Relaxed surfaces of Ga2S3 (Cmc21)

Miller indices refer to the conventional cell with roughly a = 3.6 Å, b = 18.7 Å, c = 5.9 Å. A slab's termination, or an adsorbate's site, needn't be the most stable one. Unless it was free, the lattice is the bulk crystal's, which may come from another functional.

A (010) slab (8 Ga and 12 S atoms), relaxed in r2SCAN+rVV10:
20
Lattice="3.6319 0 0 0 5.9297 0 0 0 30.0209" pbc="T T F"
S 0 0.15 6.976
S 1.816 3.333 7.718
Ga 1.816 1.117 7.951
Ga 0 4.406 8.844
S 1.816 5.851 9.925
S 0 2.892 10.807
Ga 1.816 1.44 11.877
Ga 0 4.081 12.789
S 0 0.369 13.004
S 1.816 3.102 13.752
S 1.816 0.137 16.269
S 0 3.334 17.017
Ga 0 1.116 17.232
Ga 1.816 4.405 18.144
S 0 5.857 19.214
S 1.816 2.886 20.096
Ga 0 1.442 21.176
Ga 1.816 4.082 22.07
S 1.816 0.369 22.303
S 0 3.115 23.045

A (010) slab (12 Ga and 18 S atoms), relaxed in r2SCAN+rVV10 with the first 10 atoms held:
30
Lattice="3.6319 0 0 0 5.9297 0 0 0 39.3125" pbc="T T F"
S 1.816 0.136 16.262
S 0 3.335 17.019
Ga 0 1.116 17.224
Ga 1.816 4.408 18.144
S 0 5.86 19.209
S 1.816 2.895 20.104
Ga 0 1.443 21.169
Ga 1.816 4.081 22.088
S 1.816 0.37 22.293
S 0 3.101 23.051
S 0 0.15 6.976
S 1.816 3.333 7.718
Ga 1.816 1.117 7.951
Ga 0 4.406 8.844
S 1.816 5.851 9.925
S 0 2.892 10.807
Ga 1.816 1.44 11.877
Ga 0 4.081 12.789
S 0 0.369 13.004
S 1.816 3.102 13.752
S 0 0.137 25.56
S 1.816 3.334 26.309
Ga 1.816 1.116 26.523
Ga 0 4.405 27.435
S 1.816 5.857 28.506
S 0 2.886 29.388
Ga 1.816 1.442 30.468
Ga 0 4.082 31.362
S 0 0.369 31.594
S 1.816 3.115 32.337
